Relaxed surfaces of Sc3TaHf2B12 (P6/mmm)

Miller indices refer to the conventional cell with roughly a = 5.4 Å, c = 7.0 Å. A slab's termination, or an adsorbate's site, needn't be the most stable one. Unless it was free, the lattice is the bulk crystal's, which may come from another functional.

A (0001) slab (48 B, 8 Hf, 12 Sc and 4 Ta atoms), relaxed in r2SCAN:
72
Lattice="5.3994 0 0 0 9.352 0 0 0 28.9329" pbc="T T F"
Sc 0 0.049 7.65
Sc 0 6.142 7.645
Sc 2.7 7.786 7.622
B 1.79 0.025 9.246
B 3.609 0.025 9.246
B 0.889 1.565 9.296
B 4.51 1.565 9.296
B 1.823 3.145 9.298
B 3.576 3.145 9.298
B 0.927 4.655 9.301
B 4.472 4.655 9.301
B 1.811 6.197 9.254
B 3.589 6.197 9.254
B 0.896 7.795 9.267
B 4.504 7.795 9.267
Ta 0 0.003 10.992
Hf 2.7 1.57 10.966
Hf 0 3.119 10.968
Ta 2.7 4.686 11.017
Hf 0 6.224 10.984
Hf 2.7 7.798 10.971
B 1.794 0.002 12.695
B 3.606 0.002 12.695
B 0.895 1.552 12.697
B 4.505 1.552 12.697
B 1.804 3.125 12.696
B 3.595 3.125 12.696
B 0.907 4.678 12.706
B 4.492 4.678 12.706
B 1.805 6.232 12.699
B 3.594 6.232 12.699
B 0.896 7.803 12.702
B 4.503 7.803 12.702
Sc 0 0.001 14.463
Sc 2.7 1.56 14.466
Sc 0 3.121 14.467
Sc 2.7 4.677 14.47
Sc 0 6.235 14.466
Sc 2.7 7.797 14.466
B 1.792 0.002 16.227
B 3.607 0.002 16.227
B 0.895 1.556 16.234
B 4.505 1.556 16.234
B 1.804 3.127 16.231
B 3.596 3.127 16.231
B 0.906 4.678 16.238
B 4.493 4.678 16.238
B 1.805 6.228 16.236
B 3.594 6.228 16.236
B 0.896 7.801 16.237
B 4.504 7.801 16.237
Ta 0 0.01 17.916
Hf 2.7 1.548 17.949
Ta 2.7 4.679 17.941
Hf 0 3.122 17.962
Hf 0 6.246 17.966
Hf 2.7 7.795 17.964
B 1.811 6.241 19.637
B 3.589 6.241 19.637
B 0.876 7.821 19.634
B 4.523 7.821 19.634
B 1.772 9.331 19.632
B 3.627 9.331 19.632
B 0.889 1.521 19.679
B 4.51 1.521 19.679
B 1.804 3.119 19.666
B 3.595 3.119 19.666
B 0.91 4.701 19.687
B 4.49 4.701 19.687
Sc 2.7 1.466 21.288
Sc 0 3.11 21.311
Sc 2.7 4.725 21.283

A (0001) slab (24 B, 4 Hf, 6 Sc and 2 Ta atoms), relaxed in r2SCAN with the first 18 atoms held:
36
Lattice="5.3994 0 0 -2.6997 4.676 0 0 0 27.1671" pbc="T T F"
B 1.792 0 10.935
B 3.608 0 10.935
B -0.896 1.552 10.935
B 0.896 1.552 10.935
B -1.804 3.124 10.935
B 1.804 3.124 10.935
Sc 0 0 12.701
Sc 2.7 1.559 12.701
Sc 0 3.117 12.701
B 1.792 0 14.466
B 3.608 0 14.466
B -0.896 1.552 14.466
B 0.896 1.552 14.466
B -1.804 3.124 14.466
B 1.804 3.124 14.466
Ta 0 0 16.184
Hf 2.7 1.559 16.184
Hf 0 3.117 16.184
B 1.741 0 7.586
B 3.659 0 7.586
B -0.87 1.508 7.586
B 0.87 1.508 7.586
B -1.829 3.168 7.586
B 1.829 3.168 7.586
Hf 2.7 1.559 9.124
Hf 0 3.117 9.124
Ta 0 0 9.295
B 1.794 0 17.911
B 3.605 0 17.911
B -0.897 1.554 17.911
B 0.897 1.554 17.911
B -1.803 3.122 17.911
B 1.803 3.122 17.911
Sc 0 0 19.594
Sc 2.7 1.559 19.617
Sc 0 3.117 19.617

A (11-22) slab (60 B, 10 Hf, 15 Sc and 5 Ta atoms), relaxed in r2SCAN:
90
Lattice="8.8139 0 0 0 9.352 0 0 0 24.2826" pbc="T T F"
B 5.225 0 7.662
B 1.016 1.523 7.669
B 5.292 3.117 7.679
B 0.977 4.676 7.686
B 5.292 6.235 7.679
B 1.016 7.829 7.669
Sc 7.157 1.559 7.78
Sc 7.163 4.676 7.796
Sc 7.157 7.793 7.78
Hf 2.769 3.1 7.853
Hf 2.769 6.252 7.853
Ta 2.76 0 8.01
B 0.365 0 8.217
B 4.685 1.552 8.154
B 0.375 3.119 8.223
B 4.708 4.676 8.173
B 0.375 6.232 8.223
B 4.685 7.8 8.154
B 7.999 0 9.649
B 3.556 1.565 9.641
B 8.018 3.122 9.628
B 3.542 4.676 9.629
B 8.018 6.23 9.628
B 3.556 7.787 9.641
Sc 5.509 0 10.038
Sc 5.507 3.118 10.043
Ta 1.096 4.676 10.049
Sc 5.507 6.234 10.043
Hf 1.089 1.561 10.051
Hf 1.089 7.791 10.051
B 2.995 0 10.337
B 2.989 3.13 10.327
B 7.468 4.676 10.342
B 2.989 6.222 10.327
B 7.45 1.552 10.356
B 7.45 7.8 10.356
B 1.898 0 11.797
B 6.356 1.553 11.786
B 1.908 3.128 11.781
B 6.344 4.676 11.791
B 1.908 6.224 11.781
B 6.356 7.799 11.786
Ta 8.259 0 12.141
Sc 3.852 1.566 12.141
Hf 8.259 3.114 12.141
Sc 3.852 4.676 12.141
Hf 8.259 6.238 12.141
Sc 3.852 7.786 12.141
B 5.807 0 12.485
B 1.348 1.553 12.497
B 5.796 3.128 12.502
B 1.361 4.676 12.492
B 5.796 6.224 12.502
B 1.348 7.799 12.497
B 4.709 0 13.946
B 0.255 1.552 13.927
B 0.236 4.676 13.941
B 0.255 7.8 13.927
B 4.716 3.13 13.956
B 4.716 6.222 13.956
Sc 2.196 0 14.244
Hf 6.616 1.561 14.232
Sc 2.198 3.118 14.239
Ta 6.609 4.676 14.233
Sc 2.198 6.234 14.239
Hf 6.616 7.791 14.232
B 8.519 0 14.633
B 4.149 1.565 14.641
B 4.149 7.787 14.641
B 8.501 3.122 14.654
B 4.163 4.676 14.653
B 8.501 6.23 14.654
B 7.34 0 16.066
B 3.02 1.552 16.129
B 7.33 3.119 16.06
B 2.997 4.676 16.109
B 7.33 6.232 16.06
B 3.02 7.8 16.129
Ta 4.944 0 16.273
Hf 4.936 3.1 16.429
Hf 4.936 6.252 16.429
Sc 0.548 1.559 16.503
Sc 0.541 4.676 16.486
Sc 0.548 7.793 16.503
B 2.479 0 16.62
B 6.689 1.523 16.614
B 2.413 3.117 16.604
B 6.727 4.676 16.596
B 2.413 6.235 16.604
B 6.689 7.829 16.614

A (30-34) slab (108 B, 18 Hf, 27 Sc and 9 Ta atoms), relaxed in r2SCAN:
162
Lattice="5.3994 0 0 0 28.0467 0 0 0 24.3344" pbc="T T F"
Hf 0 0.528 7.545
Sc 0 5.26 7.505
Hf 0 9.893 7.548
Sc 0 14.628 7.506
Sc 0 23.957 7.5
B 0.805 2.837 7.655
B 4.594 2.837 7.655
B 0.835 7.63 7.701
B 4.564 7.63 7.701
B 0.805 12.205 7.671
B 4.595 12.205 7.671
B 0.831 17.025 7.703
B 4.568 17.025 7.703
Ta 0 19.251 7.731
B 0.804 21.49 7.657
B 4.595 21.49 7.657
B 0.858 26.354 7.686
B 4.541 26.354 7.686
B 1.822 1.745 8.567
B 3.577 1.745 8.567
Sc 2.7 4.124 8.609
Hf 2.7 8.805 8.646
B 1.813 11.129 8.592
B 3.586 11.129 8.592
Sc 2.7 13.492 8.637
Hf 2.7 18.168 8.645
B 1.811 20.447 8.586
B 3.588 20.447 8.586
Sc 2.7 22.829 8.628
B 1.798 25.228 8.642
B 3.602 25.228 8.642
B 1.777 6.537 8.674
B 3.623 6.537 8.674
B 1.798 15.891 8.674
B 3.602 15.891 8.674
Ta 2.7 27.491 8.7
B 0.898 0.75 9.81
B 4.502 0.75 9.81
B 0.896 5.482 9.833
B 4.504 5.482 9.833
B 0.887 10.098 9.824
B 4.512 10.098 9.824
B 0.912 14.834 9.848
B 4.488 14.834 9.848
B 0.896 24.165 9.847
B 4.504 24.165 9.847
Sc 0 3.117 9.881
Ta 0 7.785 9.928
Sc 0 12.478 9.902
Hf 0 17.131 9.943
B 0.892 19.457 9.867
B 4.508 19.457 9.867
Sc 0 21.827 9.894
Hf 0 26.471 9.921
Sc 2.7 2.073 10.961
B 1.805 4.414 10.99
B 3.594 4.414 10.99
Hf 2.7 6.73 11
B 1.8 9.059 10.97
B 3.6 9.059 10.97
Sc 2.7 11.432 10.976
B 1.807 13.784 10.995
B 3.593 13.784 10.995
Ta 2.7 16.085 11.02
B 1.815 18.408 11.01
B 3.584 18.408 11.01
Sc 2.7 20.783 10.991
B 1.792 23.118 10.998
B 3.607 23.118 10.998
Hf 2.7 25.427 11.003
B 1.808 27.762 10.966
B 3.591 27.762 10.966
Sc 0 1.033 12.151
B 0.917 3.384 12.154
B 4.483 3.384 12.154
Hf 0 5.705 12.16
B 0.902 8.034 12.152
B 4.497 8.034 12.152
Sc 0 10.382 12.167
B 0.902 12.731 12.183
B 4.497 12.731 12.183
Hf 0 15.06 12.174
B 0.917 17.38 12.18
B 4.483 17.38 12.18
Sc 0 19.731 12.184
B 0.9 22.09 12.17
B 4.499 22.09 12.17
Ta 0 24.406 12.167
B 0.9 26.721 12.165
B 4.499 26.721 12.165
B 1.815 2.356 13.325
B 3.584 2.356 13.325
Ta 2.7 4.679 13.314
B 1.807 6.98 13.339
B 3.593 6.98 13.339
Hf 2.7 14.034 13.334
B 1.805 16.35 13.345
B 3.594 16.35 13.345
Hf 2.7 23.384 13.331
B 1.792 25.693 13.336
B 3.607 25.693 13.336
Sc 2.7 28.028 13.344
Sc 2.7 9.333 13.359
B 1.8 11.705 13.364
B 3.6 11.705 13.364
Sc 2.7 18.691 13.374
B 1.808 21.049 13.369
B 3.591 21.049 13.369
Hf 0 3.634 14.391
Sc 0 8.287 14.433
Ta 0 12.979 14.406
Hf 0 22.34 14.414
Sc 0 26.984 14.44
B 0.892 1.308 14.468
B 4.508 1.308 14.468
B 0.912 5.93 14.487
B 4.488 5.93 14.487
B 0.887 10.667 14.51
B 4.512 10.667 14.51
B 0.896 15.282 14.501
B 4.504 15.282 14.501
Sc 0 17.648 14.453
B 0.898 20.014 14.525
B 4.502 20.014 14.525
B 0.896 24.646 14.488
B 4.504 24.646 14.488
Ta 2.7 21.321 15.635
B 1.811 0.317 15.749
B 3.588 0.317 15.749
Hf 2.7 2.597 15.689
B 1.798 4.873 15.66
B 3.602 4.873 15.66
Sc 2.7 7.272 15.697
B 1.813 9.636 15.743
B 3.586 9.636 15.743
Hf 2.7 11.96 15.689
B 1.777 14.227 15.66
B 3.623 14.227 15.66
Sc 2.7 16.64 15.725
B 1.798 23.583 15.692
B 3.602 23.583 15.692
Sc 2.7 25.982 15.706
B 1.822 19.019 15.768
B 3.577 19.019 15.768
Ta 0 1.513 16.603
B 0.831 3.74 16.632
B 4.568 3.74 16.632
B 0.835 13.135 16.633
B 4.564 13.135 16.633
B 0.858 22.457 16.648
B 4.541 22.457 16.648
B 0.805 8.559 16.664
B 4.595 8.559 16.664
B 0.805 17.927 16.679
B 4.594 17.927 16.679
B 0.804 27.322 16.678
B 4.595 27.322 16.678
Sc 0 6.137 16.829
Hf 0 10.871 16.786
Sc 0 15.504 16.829
Hf 0 20.236 16.79
Sc 0 24.854 16.835

A (10-11) slab (72 B, 12 Hf, 18 Sc and 6 Ta atoms), relaxed in r2SCAN:
108
Lattice="5.3994 0 0 0 16.7805 0 0 0 26.6474" pbc="T T F"
Sc 0 0.026 7.552
B 1.929 5.908 7.95
B 3.471 5.908 7.95
B 0.81 14.505 7.989
B 4.589 14.505 7.989
Hf 2.7 3.698 8.144
Hf 0 12.208 8.198
B 1.807 1.501 8.568
B 3.592 1.501 8.568
B 0.854 10.037 8.637
B 4.545 10.037 8.637
Sc 0 7.618 8.657
Sc 2.7 15.899 8.768
B 0.87 5.12 8.985
B 4.529 5.12 8.985
B 1.819 13.543 9.058
B 3.581 13.543 9.058
Ta 0 2.857 9.452
Ta 2.7 11.278 9.476
B 0.898 0.597 9.778
B 4.501 0.597 9.778
B 1.787 9.078 9.758
B 3.612 9.078 9.758
Sc 2.7 6.684 10.054
Sc 0 15.062 10.17
B 1.803 4.311 10.365
B 3.596 4.311 10.365
B 0.9 12.718 10.418
B 4.499 12.718 10.418
Hf 2.7 2.012 10.757
Hf 0 10.441 10.845
B 0.893 8.13 11.03
B 4.506 8.13 11.03
B 1.805 16.489 11.089
B 3.594 16.489 11.089
Sc 0 5.787 11.305
Sc 2.7 14.177 11.368
B 0.895 3.454 11.649
B 4.504 3.454 11.649
B 1.809 11.851 11.706
B 3.591 11.851 11.706
Hf 0 1.151 12.037
Hf 2.7 9.54 12.044
B 1.787 7.256 12.331
B 3.613 7.256 12.331
B 0.913 15.637 12.388
B 4.486 15.637 12.388
Sc 2.7 4.918 12.646
Sc 0 13.311 12.721
B 1.806 2.585 12.983
B 3.593 2.585 12.983
B 0.898 10.976 13.04
B 4.501 10.976 13.04
Ta 2.7 0.286 13.324
Ta 0 8.676 13.324
B 0.898 6.376 13.607
B 4.501 6.376 13.607
B 1.806 14.767 13.664
B 3.593 14.767 13.664
Sc 0 4.042 13.926
Sc 2.7 12.435 14.002
B 0.913 1.716 14.259
B 4.486 1.716 14.259
B 1.787 10.097 14.317
B 3.613 10.097 14.317
Hf 2.7 7.813 14.604
Hf 0 16.202 14.61
B 1.809 5.502 14.942
B 3.591 5.502 14.942
B 0.895 13.899 14.998
B 4.504 13.899 14.998
Sc 2.7 3.176 15.279
Sc 0 11.565 15.342
B 1.805 0.864 15.559
B 3.594 0.864 15.559
B 0.893 9.223 15.617
B 4.506 9.223 15.617
Hf 0 6.912 15.802
Hf 2.7 15.341 15.891
B 0.9 4.634 16.229
B 4.499 4.634 16.229
B 1.803 13.042 16.283
B 3.596 13.042 16.283
Sc 0 2.291 16.477
Sc 2.7 10.669 16.594
B 1.787 8.275 16.889
B 3.612 8.275 16.889
B 0.898 16.756 16.869
B 4.501 16.756 16.869
Ta 2.7 6.075 17.172
Ta 0 14.495 17.195
B 1.819 3.81 17.59
B 3.581 3.81 17.59
B 0.87 12.232 17.663
B 4.529 12.232 17.663
Sc 2.7 1.453 17.88
B 0.854 7.316 18.01
B 4.545 7.316 18.01
Sc 0 9.734 17.99
B 1.807 15.852 18.08
B 3.592 15.852 18.08
Hf 0 5.144 18.449
Hf 2.7 13.655 18.503
B 0.81 2.848 18.659
B 4.589 2.848 18.659
B 1.929 11.445 18.698
B 3.471 11.445 18.698
Sc 0 0.546 19.095
